Relaxed point defects in LiCuGa2S4 (I-4)

Each is one defect in a periodic cell, named by the atoms that it adds and removes. Nearby atoms may have rearranged, and its site needn't be the most stable one. Unless it was free, the lattice is the bulk crystal's, which may come from another functional.

S in place of one Ga atom (Cu6Ga11Li6S25, charge +1), loosely relaxed in r2SCAN:
48
Lattice="2.7048 -8.1142 -5.2355 2.7048 8.1142 -5.2355 8.1142 -2.7048 5.2355" pbc="T T T"
Cu 5.378 -2.649 -7.849
Cu 5.417 2.697 -7.841
S 4.082 -4.101 -6.583
S 6.745 -1.291 -6.565
S 4.106 1.304 -6.556
Li 8.108 -2.732 -5.257
Ga 5.38 -5.395 -5.234
Ga 5.375 -0.049 -5.245
Li 2.712 2.71 -5.237
Li 8.1 2.714 -5.208
S 4.104 -6.729 -3.899
S 6.714 -4.11 -3.913
S 12.117 -4.056 -3.906
S 4.1 -1.356 -3.898
S 9.524 -1.348 -3.919
S 3.997 4.238 -3.936
S 6.758 1.212 -3.821
Ga 5.422 -8.093 -2.616
Cu 8.108 -5.417 -2.614
Ga 5.408 -2.742 -2.613
Ga 10.816 -2.703 -2.597
Cu 8.167 -0.056 -2.599
Cu 2.676 -0.008 -2.641
S 5.44 2.612 -2.634
S 3.962 1.317 -1.352
S 6.896 4.053 -1.365
S 9.436 -9.394 -1.344
S 6.79 -6.795 -1.317
S 4.008 -4.012 -1.312
S 9.435 -4.021 -1.341
S 1.375 -1.374 -1.35
S 6.8 -1.435 -1.345
S 9.444 1.401 -1.342
Li 10.815 -10.799 -0.009
Ga 8.112 -8.104 0.003
Li 10.8 -5.43 -0.003
Ga 2.7 -2.663 -0.011
Ga 8.125 -2.724 -0.011
Li 5.444 -0.022 -0.01
Ga 8.148 2.691 0.014
S 9.421 -6.812 1.347
S 6.829 -4.029 1.332
S 4.011 -1.364 1.336
S 9.408 -1.379 1.312
S 6.804 1.398 1.32
Ga 8.128 -5.414 2.611
Cu 5.447 -2.683 2.618
Ga 8.111 0.009 2.592

Li in place of one S atom (Cu6Ga12Li7S23, charge +1), relaxed in r2SCAN:
48
Lattice="2.7048 -8.1142 -5.2355 2.7048 8.1142 -5.2355 8.1142 -2.7048 5.2355" pbc="T T T"
Ga 7.999 -0.031 -7.771
Cu 5.396 2.677 -7.82
Cu 5.405 -2.628 -7.724
S 4.005 1.349 -6.556
S 4.074 -4.13 -6.529
S 6.597 -1.138 -6.374
Li 8 -2.825 -5.378
Ga 5.392 -5.466 -5.226
Li 13.466 -2.733 -5.194
Ga 10.854 -0.084 -5.209
Ga 5.347 5.396 -5.178
Ga 5.386 0.384 -4.927
Li 8.252 1.772 -4.116
S 9.506 -1.47 -3.977
S 4.069 -6.755 -3.872
S 12.069 -4.174 -3.908
S 4.045 -1.238 -3.907
S 6.641 -4.13 -3.822
S 4.021 4.108 -3.85
Ga 5.319 2.402 -2.923
Ga 5.274 -2.647 -2.681
Cu 8.093 -5.485 -2.573
Ga 10.835 -2.774 -2.578
Cu 2.631 -0.019 -2.567
Cu 8.018 5.335 -2.592
Cu 8.397 -0.426 -2.371
S 9.298 1.406 -1.486
S 6.674 3.814 -1.517
S 9.393 -9.479 -1.358
S 3.973 -3.999 -1.311
S 9.377 -4.03 -1.306
S 1.327 -1.423 -1.303
S 6.723 -1.436 -1.3
S 3.991 1.336 -1.333
S 6.727 -6.873 -1.202
Li 6.224 -4.606 -0.961
Li 10.812 -5.406 0.008
Ga 8.139 -2.672 0.05
Li 10.724 0.082 -0.042
Ga 7.989 2.687 -0.036
Li 5.322 -0.037 0.058
S 9.415 -6.834 1.336
S 6.782 -4.056 1.327
S 3.916 -1.397 1.418
S 9.404 -1.363 1.365
S 6.758 1.343 1.359
Ga 8.153 -5.426 2.608
Ga 8.087 -0.004 2.659

Li in place of one S atom (Cu6Ga12Li7S23, charge +3), loosely relaxed in r2SCAN:
48
Lattice="2.7048 -8.1142 -5.2355 2.7048 8.1142 -5.2355 8.1142 -2.7048 5.2355" pbc="T T T"
Ga 8.127 -0.042 -7.879
Cu 5.44 -2.878 -7.842
Cu 5.418 2.652 -7.816
S 6.814 -1.478 -6.6
S 4.083 1.194 -6.628
S 4.043 -4.135 -6.524
Ga 5.109 -0.491 -5.643
Ga 10.866 -0.066 -5.224
Ga 5.257 -5.487 -5.14
Li 8.097 -2.814 -5.11
S 4.037 4.063 -4.111
S 6.642 -4.195 -3.851
S 12.109 -4.215 -3.888
S 9.543 -1.425 -3.945
S 4.068 -1.272 -3.868
S 4.019 -6.845 -3.848
Li 7.841 2.598 -3.151
Ga 10.777 -2.827 -2.662
Ga 5.358 -2.729 -2.673
Cu 2.617 0.087 -2.647
Cu 8.068 -5.507 -2.55
Cu 8.455 -0.374 -2.339
Ga 4.804 3.242 -2.224
S 9.313 1.471 -1.482
S 1.409 -1.372 -1.374
S 6.738 -1.406 -1.373
S 6.773 3.993 -1.421
S 9.454 -9.47 -1.325
S 6.757 -6.934 -1.266
S 9.374 -4.051 -1.323
S 4.007 -4.033 -1.335
S 3.923 1.426 -1.323
Li 6.139 -4.803 -0.76
Li 10.733 -0.054 -0.177
Ga 2.746 -2.647 -0.055
Li 10.747 -5.442 0.047
Ga 8.142 -2.628 -0.032
Li 5.384 0.018 -0.047
Li 10.775 5.311 0.002
Ga 8.033 2.633 0.062
S 6.858 -3.986 1.335
S 4.028 -1.388 1.307
S 9.405 -1.315 1.292
S 9.428 -6.873 1.378
S 6.728 1.341 1.356
Ga 8.206 -5.394 2.573
Cu 5.42 -2.658 2.589
Ga 8.075 -0.014 2.632

Li in place of one S atom (Cu6Ga12Li7S23, charge -1), relaxed in r2SCAN:
48
Lattice="2.7048 -8.1142 -5.2355 2.7048 8.1142 -5.2355 8.1142 -2.7048 5.2355" pbc="T T T"
Cu 5.385 -2.798 -7.958
Ga 8.119 -0.076 -7.913
Cu 5.372 2.672 -7.868
S 6.692 -1.36 -6.765
S 4.098 -4.103 -6.572
S 3.989 1.329 -6.62
Ga 5.844 0.387 -5.393
Ga 5.429 -5.46 -5.278
Ga 5.361 5.389 -5.261
Li 2.757 -2.632 -5.211
Li 7.929 -2.615 -5.235
Li 2.709 2.73 -5.224
Li 7.778 2.405 -4.974
S 4.11 -6.744 -3.928
S 6.697 -4.134 -3.893
S 12.113 -4.074 -3.874
S 4.238 -1.287 -3.91
S 9.462 -1.313 -3.942
S 4.149 4.071 -3.927
Li 5.675 0.243 -2.824
Ga 5.905 2.772 -2.832
Cu 8.067 -5.452 -2.581
Ga 5.337 -2.8 -2.638
Ga 10.792 -2.687 -2.627
Cu 2.802 0.006 -2.616
Cu 8.428 -0.218 -2.307
S 1.397 -1.381 -1.386
S 4.094 1.488 -1.399
S 9.423 -9.381 -1.348
S 6.703 -6.817 -1.313
S 4.001 -4.081 -1.299
S 9.394 -4.011 -1.341
S 6.758 -1.417 -1.326
S 9.4 1.496 -1.304
S 6.789 4.248 -1.167
Ga 8.08 -8.088 -0.025
Ga 8.106 -2.735 0.038
Li 5.361 0.078 0.035
Ga 8.049 2.836 0.013
Li 10.802 5.407 -0.016
S 9.397 -6.775 1.309
S 6.744 -4.064 1.303
S 4.039 -1.407 1.263
S 9.401 -1.397 1.348
S 6.814 1.416 1.342
Ga 8.108 -5.384 2.594
Cu 5.417 -2.704 2.619
Ga 8.119 0.028 2.621

Li in place of one S atom (Cu6Ga12Li7S23, charge -3), loosely relaxed in r2SCAN:
48
Lattice="2.7048 -8.1142 -5.2355 2.7048 8.1142 -5.2355 8.1142 -2.7048 5.2355" pbc="T T T"
Cu 5.453 -2.839 -7.928
S 6.762 -1.366 -6.755
S 4.018 1.345 -6.678
S 4.082 -4.04 -6.509
Ga 5.805 0.356 -5.418
Ga 5.415 -5.441 -5.284
Ga 5.429 5.359 -5.257
Li 7.985 -2.634 -5.209
Li 7.79 2.304 -5.088
Li 2.866 2.633 -5.074
S 4.027 -1.266 -4.091
S 9.523 -1.275 -3.996
S 4.131 -6.774 -3.933
S 6.661 -4.113 -3.925
S 4.282 4.054 -3.858
S 12.127 -4.08 -3.79
Li 5.303 0.375 -2.977
Ga 5.305 -2.63 -2.813
Ga 6.095 2.715 -2.752
Ga 5.477 -8.208 -2.71
Cu 2.742 -5.426 -2.634
Cu 8.121 -5.352 -2.556
Ga 10.7 -2.701 -2.555
Ga 10.775 2.536 -2.558
Cu 2.755 -0.049 -2.534
Cu 8.457 0.002 -2.517
S 6.646 -1.084 -1.858
S 9.491 -9.413 -1.373
S 6.771 -6.839 -1.369
S 4.091 -4.011 -1.367
S 9.186 -3.778 -1.301
S 1.373 -1.481 -1.349
S 4.079 1.435 -1.289
S 9.489 1.331 -1.077
S 6.876 4.204 -1.082
Ga 8.157 -8.11 -0.065
Li 10.618 -5.244 -0.132
Li 5.502 -0.01 -0.048
Li 10.803 5.352 0.002
Ga 8.124 2.767 0.103
Ga 7.48 -2.343 0.358
S 9.453 -6.812 1.297
S 4.114 -1.433 1.263
S 6.827 1.398 1.399
S 6.589 -4.508 1.456
S 9.547 -1.349 1.47
Cu 5.503 -2.792 2.607
Ga 8.234 0.018 2.618

Li in place of one S atom (Cu6Ga12Li7S23, charge +2, atomic moments summing to 0.5 μB), loosely relaxed in r2SCAN:
48
Lattice="2.7048 -8.1142 -5.2355 2.7048 8.1142 -5.2355 8.1142 -2.7048 5.2355" pbc="T T T"
Cu 5.497 -2.939 -7.826
Ga 8.084 -0.119 -7.846
Cu 5.346 2.647 -7.819
S 6.739 -1.439 -6.573
S 4.086 1.225 -6.559
S 4.048 -4.167 -6.534
Li 2.703 -2.683 -5.224
Ga 10.87 -0.079 -5.227
Ga 5.546 0.03 -5.208
Ga 5.255 -5.508 -5.118
Li 8.088 -2.745 -5.131
S 4.048 4.031 -4.146
S 12.141 -4.251 -3.871
S 6.637 -4.181 -3.859
S 9.615 -1.467 -3.919
S 4.115 -1.254 -3.916
S 4.016 -6.849 -3.821
Li 7.697 2.509 -3.194
Ga 5.33 -2.695 -2.691
Cu 2.665 0.027 -2.679
Cu 8.062 -5.502 -2.579
Ga 10.881 -2.842 -2.573
Cu 8.425 -0.381 -2.407
Ga 4.734 3.3 -2.182
S 9.278 1.469 -1.515
S 3.982 -4.024 -1.378
S 1.373 -1.377 -1.392
S 6.744 -1.414 -1.372
S 6.752 3.995 -1.423
S 9.447 -9.498 -1.341
S 6.781 -6.972 -1.315
S 9.375 -4.066 -1.335
S 3.908 1.426 -1.324
Li 6.036 -4.905 -0.753
Li 10.69 -0.057 -0.207
Ga 2.724 -2.654 -0.086
Li 5.376 0.018 -0.063
Ga 8.128 -2.665 -0.045
Li 10.776 5.311 0.02
Ga 8.032 2.654 0.055
S 9.437 -6.84 1.323
S 6.807 -4.026 1.3
S 4.005 -1.399 1.278
S 9.397 -1.355 1.287
S 6.742 1.329 1.339
Ga 8.178 -5.409 2.545
Cu 5.395 -2.678 2.562
Ga 8.079 -0.043 2.621

Li in place of one Ga atom (Cu6Ga11Li7S24, charge -1, atomic moments summing to 0.8 μB), relaxed in r2SCAN:
48
Lattice="2.7048 -8.1142 -5.2355 2.7048 8.1142 -5.2355 8.1142 -2.7048 5.2355" pbc="T T T"
Cu 5.438 -2.751 -7.884
Ga 8.116 -0.029 -7.851
Cu 5.388 2.711 -7.817
S 6.746 -1.348 -6.58
S 4.103 -4.115 -6.544
S 4.103 1.28 -6.539
Li 8.084 2.675 -5.252
Li 2.709 -8.114 -5.232
Ga 5.426 -5.501 -5.238
Li 8.149 -2.757 -5.237
Li 2.707 -2.706 -5.229
Ga 5.496 0.001 -5.209
Li 2.719 2.726 -5.24
Ga 5.34 5.406 -5.218
S 4.063 4.113 -3.962
S 6.684 -4.104 -3.897
S 12.153 -4.1 -3.867
S 4.114 -1.314 -3.915
S 9.542 -1.336 -3.891
S 6.763 1.288 -3.941
S 4.077 -6.738 -3.849
Cu 8.106 0.001 -2.667
Cu 8.117 -5.415 -2.643
Ga 5.389 -2.712 -2.624
Ga 10.852 -2.712 -2.596
Cu 2.706 0.031 -2.603
Li 5.423 2.707 -2.598
Ga 10.793 2.699 -2.614
Cu 8.111 5.41 -2.602
S 6.816 -6.825 -1.351
S 1.363 -1.384 -1.378
S 9.456 -9.398 -1.35
S 4.003 -3.983 -1.328
S 9.43 -4.011 -1.341
S 6.798 -1.406 -1.346
S 3.978 1.376 -1.316
S 9.41 1.401 -1.343
S 6.847 4.055 -1.309
Ga 8.12 -8.123 -0.006
Ga 8.108 -2.708 -0.001
Li 5.375 0.031 -0.024
Ga 8.096 2.779 -0.032
S 9.407 -6.798 1.341
S 6.798 -4.024 1.316
S 4.005 -1.391 1.323
S 9.41 -1.381 1.329
S 6.833 1.396 1.316
Ga 8.131 0.035 2.616

Cu in place of one S atom (Cu7Ga12Li6S23, charge +1), loosely relaxed in r2SCAN:
48
Lattice="2.7048 -8.1142 -5.2355 2.7048 8.1142 -5.2355 8.1142 -2.7048 5.2355" pbc="T T T"
Cu 5.426 -2.682 -7.864
S 4.116 -4.085 -6.57
S 6.729 -1.262 -6.588
S 4.078 1.331 -6.592
Li 8.095 -2.719 -5.292
Ga 5.458 0.091 -5.277
Ga 5.393 -5.398 -5.221
Li 8.066 2.625 -5.087
S 9.516 -1.336 -3.953
S 4.095 -6.721 -3.909
S 6.736 -4.114 -3.901
S 12.122 -4.095 -3.926
S 4.161 -1.343 -3.852
S 4.113 4.096 -3.896
Cu 5.708 0.298 -2.949
Ga 5.474 2.655 -2.729
Ga 5.418 -8.089 -2.634
Cu 2.703 -5.399 -2.633
Cu 8.109 -5.43 -2.592
Ga 5.396 -2.84 -2.59
Ga 10.83 -2.711 -2.641
Cu 2.734 0.027 -2.618
Cu 8.261 -0.167 -2.486
S 9.434 -9.394 -1.351
S 9.412 -3.972 -1.355
S 1.399 -1.392 -1.353
S 6.712 -1.367 -1.363
S 9.401 1.435 -1.403
S 6.793 4 -1.401
S 6.76 -6.784 -1.3
S 4.007 -4.071 -1.266
S 4.042 1.412 -1.319
Ga 8.126 -8.091 -0.019
Li 10.805 -5.385 -0.029
Ga 2.691 -2.686 0.005
Ga 8.155 -2.664 0.012
Li 10.81 0.05 -0.032
Ga 8.087 2.721 -0.025
Li 5.373 0.031 0.084
S 9.424 -6.781 1.325
S 6.82 -3.982 1.312
S 3.998 -1.386 1.349
S 9.44 -1.351 1.338
S 6.822 1.404 1.346
Ga 8.134 -5.379 2.587
Cu 5.422 -2.692 2.624
Ga 8.126 0.027 2.628
Li 8.11 -2.697 5.211

Cu in place of one S atom (Cu7Ga12Li6S23, charge +3), loosely relaxed in r2SCAN:
48
Lattice="2.7048 -8.1142 -5.2355 2.7048 8.1142 -5.2355 8.1142 -2.7048 5.2355" pbc="T T T"
Cu 5.423 -2.609 -7.806
S 4.127 -4.067 -6.568
S 6.96 -1.394 -6.594
S 4.139 1.234 -6.625
Ga 5.106 -0.575 -5.806
Ga 5.282 -5.392 -5.151
Li 8.196 -2.771 -5.13
S 4.124 -1.413 -3.964
S 9.54 -1.298 -3.967
S 4.069 4.179 -3.994
S 4.073 -6.783 -3.894
S 6.746 -4.178 -3.923
S 12.145 -4.07 -3.916
Ga 5.508 -8.061 -2.67
Ga 10.789 -2.691 -2.703
Cu 2.597 0.125 -2.651
Cu 2.731 -5.428 -2.617
Cu 8.126 -5.407 -2.562
Ga 5.451 -2.888 -2.624
Cu 5.054 -0.152 -2.404
Cu 8.449 -0.239 -2.352
Ga 5.13 3.245 -2.308
S 9.414 -3.943 -1.368
S 6.76 -1.368 -1.423
S 1.434 -1.347 -1.392
S 4.064 1.523 -1.355
S 9.445 1.465 -1.383
S 6.913 4.109 -1.372
S 9.483 -9.37 -1.349
S 6.799 -6.78 -1.305
S 4.016 -4.051 -1.301
Li 10.678 -5.472 -0.074
Ga 2.756 -2.609 -0.05
Li 10.86 -0.003 -0.098
Ga 8.168 -8.079 -0.027
Li 5.479 -5.366 0.025
Ga 8.158 -2.663 0.022
Ga 8.14 2.699 0.013
Li 5.488 0.082 0.128
S 6.846 -3.963 1.324
S 4.068 -1.345 1.294
S 9.433 -1.274 1.274
S 9.437 -6.816 1.371
S 6.839 1.457 1.373
Ga 8.161 -5.364 2.575
Cu 5.491 -2.596 2.573
Ga 8.132 0.051 2.615
Li 8.112 -2.716 5.176

Cu in place of one S atom (Cu7Ga12Li6S23, charge -1), relaxed in r2SCAN:
48
Lattice="2.7048 -8.1142 -5.2355 2.7048 8.1142 -5.2355 8.1142 -2.7048 5.2355" pbc="T T T"
Cu 5.384 -2.858 -8.001
Cu 5.368 2.672 -7.828
S 6.747 -1.462 -6.81
S 4.043 -4.079 -6.598
S 4.126 1.232 -6.542
Ga 5.371 -5.414 -5.274
Ga 5.742 -0.032 -5.287
Ga 5.385 5.407 -5.257
Li 7.979 -2.586 -5.159
Li 7.921 2.578 -5.151
Li 2.772 2.672 -5.232
S 4.111 -1.316 -3.963
S 4.09 -6.728 -3.907
S 6.658 -4.094 -3.901
S 12.148 -4.092 -3.889
S 9.558 -1.332 -3.891
S 4.192 4.036 -3.937
Cu 6.727 0.996 -3.53
Ga 5.41 -8.177 -2.687
Ga 5.326 -2.702 -2.673
Cu 8.055 -5.425 -2.621
Ga 10.872 -2.721 -2.58
Cu 2.759 0.025 -2.648
Ga 5.722 2.781 -2.58
Cu 8.477 -0.222 -2.294
S 9.43 -9.372 -1.367
S 9.384 -4.005 -1.358
S 1.398 -1.367 -1.378
S 6.764 -1.382 -1.375
S 3.991 1.521 -1.392
S 6.732 -6.828 -1.336
S 4.008 -4.023 -1.338
S 9.444 1.494 -1.281
S 6.803 4.28 -1.153
Li 5.359 0.105 -0.117
Ga 8.102 -8.091 -0.02
Li 10.79 -5.383 0.001
Ga 8.07 -2.704 -0.012
Ga 8.059 2.828 0.009
S 4.056 -1.362 1.235
S 9.398 -6.795 1.343
S 6.752 -4.045 1.306
S 9.38 -1.387 1.314
S 6.78 1.422 1.294
Ga 8.116 -5.371 2.597
Cu 5.404 -2.676 2.597
Ga 8.096 0.04 2.574
Li 8.104 -2.689 5.212

Cu in place of one S atom (Cu7Ga12Li6S23, charge -3), relaxed in r2SCAN:
48
Lattice="2.7048 -8.1142 -5.2355 2.7048 8.1142 -5.2355 8.1142 -2.7048 5.2355" pbc="T T T"
Cu 5.401 -2.826 -7.927
S 6.754 -1.406 -6.756
S 4.01 -4.069 -6.576
S 4.066 1.299 -6.625
Ga 5.366 -5.413 -5.297
Ga 5.62 0.094 -5.312
Li 7.966 -2.599 -5.137
Li 7.78 2.401 -5.044
Li 2.865 2.476 -4.944
S 3.938 -1.332 -4.141
S 4.115 -6.765 -3.915
S 6.611 -4.089 -3.917
S 9.562 -1.308 -3.942
S 4.251 4.075 -3.855
S 12.133 -4.089 -3.839
Cu 6.574 0.787 -3.383
Ga 5.286 -2.558 -2.81
Ga 5.453 -8.193 -2.676
Cu 2.755 -0.001 -2.656
Cu 2.751 -5.418 -2.594
Cu 8.063 -5.387 -2.598
Ga 5.817 2.762 -2.615
Cu 8.153 5.322 -2.571
Ga 10.765 -2.741 -2.549
Ga 10.816 2.56 -2.463
Cu 8.698 -0.096 -2.315
S 6.619 -0.909 -1.944
S 4.095 -3.973 -1.355
S 9.221 -3.853 -1.367
S 3.985 1.512 -1.393
S 9.441 -9.401 -1.346
S 6.735 -6.823 -1.32
S 1.434 -1.43 -1.331
S 6.809 4.202 -1.056
S 9.597 1.339 -0.937
Li 5.401 0.063 -0.168
Li 10.574 -5.341 -0.148
Ga 8.135 -8.09 -0.021
Ga 2.746 -2.728 0.003
Li 10.812 5.374 -0.014
Ga 7.388 -2.569 0.094
Ga 8.086 2.745 0.092
S 4.127 -1.398 1.284
S 6.758 1.378 1.348
S 9.434 -6.818 1.356
S 9.316 -1.478 1.38
S 6.609 -4.48 1.588
Ga 8.147 -0.02 2.57

Cu in place of one S atom (Cu7Ga12Li6S23, charge -2, atomic moments summing to 0.5 μB), loosely relaxed in r2SCAN:
48
Lattice="2.7048 -8.1142 -5.2355 2.7048 8.1142 -5.2355 8.1142 -2.7048 5.2355" pbc="T T T"
Cu 5.378 -2.827 -7.964
Cu 5.378 2.697 -7.84
S 6.74 -1.422 -6.792
S 4.033 -4.075 -6.588
S 4.092 1.257 -6.595
Ga 5.373 -5.412 -5.272
Ga 5.759 0.113 -5.298
Li 7.974 -2.575 -5.17
Ga 10.789 0.017 -5.245
Li 2.781 2.617 -5.185
Li 7.875 2.509 -5.11
S 4.143 -1.28 -3.974
S 4.09 -6.732 -3.91
S 6.654 -4.084 -3.905
S 12.158 -4.109 -3.917
S 9.554 -1.346 -3.905
S 4.161 4.078 -3.94
Cu 6.778 0.982 -3.495
Ga 5.421 -8.18 -2.688
Ga 5.352 -2.653 -2.668
Cu 2.76 0.02 -2.651
Ga 5.712 2.77 -2.656
Cu 8.06 -5.415 -2.621
Ga 10.862 -2.725 -2.619
Ga 10.793 2.694 -2.587
Cu 8.096 5.418 -2.619
Cu 8.486 -0.164 -2.366
S 9.424 -9.37 -1.366
S 9.384 -3.999 -1.363
S 1.405 -1.375 -1.384
S 6.818 -1.36 -1.398
S 3.983 1.521 -1.391
S 6.734 -6.823 -1.339
S 4.034 -4.011 -1.341
S 9.501 1.434 -1.184
S 6.786 4.248 -1.147
Li 5.385 0.099 -0.15
Li 10.791 -5.348 0.01
Ga 2.683 -2.712 -0.028
Ga 8.004 -2.746 0.003
Ga 8.074 2.8 -0.011
S 4.07 -1.366 1.228
S 9.392 -6.783 1.333
S 9.354 -1.413 1.326
S 6.779 1.419 1.297
S 6.714 -4.127 1.363
Ga 8.099 0.033 2.571
Li 8.107 -2.696 5.198

Cu in place of one S atom (Cu7Ga12Li6S23, charge -4, atomic moments summing to 0.5 μB), loosely relaxed in r2SCAN:
48
Lattice="2.7048 -8.1142 -5.2355 2.7048 8.1142 -5.2355 8.1142 -2.7048 5.2355" pbc="T T T"
Cu 5.4 -2.832 -7.896
Ga 8.133 -0.091 -7.88
Cu 5.421 2.686 -7.797
S 6.731 -1.404 -6.715
S 3.991 -4.087 -6.573
S 4.03 1.278 -6.607
Ga 5.336 -5.428 -5.256
Ga 5.565 0.115 -5.232
Ga 5.443 5.371 -5.217
Li 7.964 -2.622 -5.126
Li 7.932 2.448 -4.994
Li 2.851 2.464 -4.928
S 3.894 -1.383 -4.116
S 4.073 -6.781 -3.872
S 6.579 -4.084 -3.889
S 9.583 -1.363 -3.933
S 4.221 4.084 -3.852
S 12.145 -4.118 -3.846
Cu 6.739 0.861 -3.492
Ga 5.286 -2.519 -2.724
Cu 2.743 -0.006 -2.655
Ga 5.774 2.694 -2.666
Cu 8.064 -5.401 -2.639
Ga 10.782 -2.773 -2.564
Cu 8.132 5.347 -2.551
Cu 8.749 0.053 -2.456
Ga 10.799 2.578 -2.451
S 6.647 -0.803 -2.026
S 9.257 -3.912 -1.384
S 3.944 1.507 -1.366
S 9.439 -9.391 -1.329
S 6.758 -6.828 -1.339
S 4.073 -4.012 -1.321
S 1.44 -1.429 -1.311
S 6.793 4.168 -1.076
S 9.635 1.34 -0.915
Li 5.397 0.043 -0.209
Li 10.574 -5.384 -0.128
Ga 7.411 -2.547 -0.056
Ga 8.108 -8.101 0.003
Li 10.805 5.368 -0.012
Ga 8.095 2.734 0.061
S 4.114 -1.392 1.293
S 6.758 1.361 1.315
S 9.411 -6.827 1.375
S 9.291 -1.494 1.363
S 6.709 -4.333 1.587
Ga 8.135 -0.031 2.557

Cu in place of one Ga atom (Cu7Ga11Li6S24, charge -2), relaxed in r2SCAN:
48
Lattice="2.7048 -8.1142 -5.2355 2.7048 8.1142 -5.2355 8.1142 -2.7048 5.2355" pbc="T T T"
Cu 5.45 -2.745 -7.886
Ga 8.112 -0.032 -7.856
Cu 5.396 2.707 -7.822
S 4.099 -4.109 -6.559
S 6.736 -1.332 -6.582
S 4.1 1.281 -6.547
Ga 5.438 -5.492 -5.273
Li 8.144 -2.758 -5.266
Li 2.71 -2.703 -5.237
Ga 5.502 0.023 -5.194
Ga 10.819 -0.012 -5.239
Li 2.739 2.742 -5.22
Li 8.066 2.672 -5.22
Ga 5.328 5.381 -5.191
Li 2.705 8.108 -5.233
S 4.09 -6.733 -3.867
S 6.687 -4.101 -3.903
S 12.141 -4.102 -3.877
S 4.113 -1.314 -3.911
S 9.533 -1.333 -3.895
S 6.723 1.319 -3.898
S 4.112 4.071 -3.908
Cu 8.098 0.005 -2.662
Cu 8.116 -5.412 -2.636
Ga 5.391 -2.709 -2.626
Ga 10.853 -2.708 -2.62
Cu 2.718 0.024 -2.59
Cu 5.422 2.701 -2.609
Ga 10.795 2.7 -2.599
Cu 8.1 5.398 -2.581
S 1.374 -1.393 -1.364
S 9.451 -9.397 -1.35
S 6.805 -6.822 -1.344
S 4.009 -3.984 -1.328
S 9.429 -4.001 -1.344
S 6.8 -1.408 -1.348
S 4.02 1.404 -1.344
S 9.417 1.395 -1.337
S 6.802 4.01 -1.341
Ga 8.104 -2.701 0.001
Li 5.371 0.035 -0.041
Ga 8.088 2.778 -0.046
S 9.407 -6.797 1.34
S 6.804 -4.026 1.329
S 4.006 -1.39 1.323
S 9.416 -1.384 1.325
S 6.827 1.391 1.318
Ga 8.135 0.031 2.605

Cu in place of one Ga atom (Cu7Ga11Li6S24, charge -1, atomic moments summing to 0.9 μB), relaxed in r2SCAN:
48
Lattice="2.7048 -8.1142 -5.2355 2.7048 8.1142 -5.2355 8.1142 -2.7048 5.2355" pbc="T T T"
Li 5.41 -0.003 -10.464
Cu 5.461 -2.766 -7.904
Ga 8.118 -0.019 -7.857
Cu 5.4 2.707 -7.832
S 4.108 -4.117 -6.564
S 6.735 -1.324 -6.582
S 4.094 1.29 -6.559
Ga 5.44 -5.478 -5.25
Li 8.14 -2.743 -5.254
Li 2.708 -2.713 -5.24
Ga 5.453 0.004 -5.216
Li 2.73 2.72 -5.217
Li 8.084 2.69 -5.231
Ga 5.38 5.395 -5.214
S 4.094 -6.733 -3.873
S 6.699 -4.097 -3.903
S 12.141 -4.11 -3.876
S 4.102 -1.322 -3.908
S 9.523 -1.321 -3.891
S 6.697 1.332 -3.929
S 4.147 4.059 -3.917
Cu 8.083 0.038 -2.67
Cu 8.112 -5.415 -2.633
Ga 5.398 -2.708 -2.63
Ga 10.837 -2.712 -2.606
Cu 2.704 0.017 -2.587
Cu 5.426 2.694 -2.595
Ga 10.804 2.703 -2.608
Cu 8.105 5.402 -2.589
S 9.445 -9.403 -1.337
S 6.8 -6.817 -1.34
S 4.019 -3.993 -1.339
S 9.427 -4.01 -1.341
S 1.375 -1.403 -1.344
S 6.797 -1.402 -1.349
S 4.005 1.4 -1.347
S 9.421 1.4 -1.334
S 6.812 4.022 -1.335
Ga 8.114 -8.116 -0.003
Ga 8.107 -2.703 -0.001
Li 5.377 0.032 -0.034
Ga 8.084 2.759 -0.03
S 9.408 -6.796 1.341
S 6.807 -4.021 1.332
S 4.016 -1.386 1.329
S 9.41 -1.39 1.336
S 6.822 1.388 1.324
Ga 8.122 0.019 2.615

Ga in place of one S atom (Cu6Ga13Li6S23, charge +1), relaxed in r2SCAN:
48
Lattice="2.7048 -8.1142 -5.2355 2.7048 8.1142 -5.2355 8.1142 -2.7048 5.2355" pbc="T T T"
Cu 5.386 -2.858 -7.967
Cu 5.368 2.665 -7.841
S 6.776 -1.486 -6.754
S 4.045 -4.072 -6.565
S 4.136 1.227 -6.555
Ga 5.569 -0.174 -5.393
Li 2.752 2.69 -5.273
Ga 5.325 -5.395 -5.209
Li 8.038 -2.668 -5.153
S 4.073 -6.751 -3.882
S 6.661 -4.098 -3.879
S 12.163 -4.117 -3.903
S 9.579 -1.362 -3.915
S 4.101 -1.274 -3.922
S 4.176 4.02 -3.935
Ga 6.604 0.983 -3.534
Ga 5.414 -8.17 -2.681
Ga 5.336 -2.706 -2.669
Cu 8.064 -5.422 -2.602
Ga 10.874 -2.761 -2.596
Cu 2.688 0.05 -2.633
Cu 8.428 -0.219 -2.383
Ga 5.48 2.83 -2.427
S 9.451 -9.401 -1.359
S 3.983 -4.007 -1.363
S 9.385 -3.992 -1.354
S 1.4 -1.378 -1.36
S 6.742 -1.345 -1.381
S 9.408 1.485 -1.357
S 6.774 -6.876 -1.343
S 3.949 1.485 -1.319
S 6.819 4.194 -1.21
Li 5.619 -5.206 -0.245
Ga 8.152 -8.115 -0.019
Li 10.775 -5.376 0.006
Ga 2.697 -2.695 -0.011
Ga 8.128 -2.655 -0.005
Li 5.35 0.084 -0.031
Ga 8.069 2.772 0.031
S 9.415 -6.801 1.342
S 6.811 -3.973 1.33
S 4.044 -1.385 1.271
S 9.41 -1.331 1.311
S 6.779 1.416 1.321
Ga 8.146 -5.368 2.58
Cu 5.406 -2.663 2.61
Ga 8.097 0.043 2.604
Li 8.11 -2.7 5.211
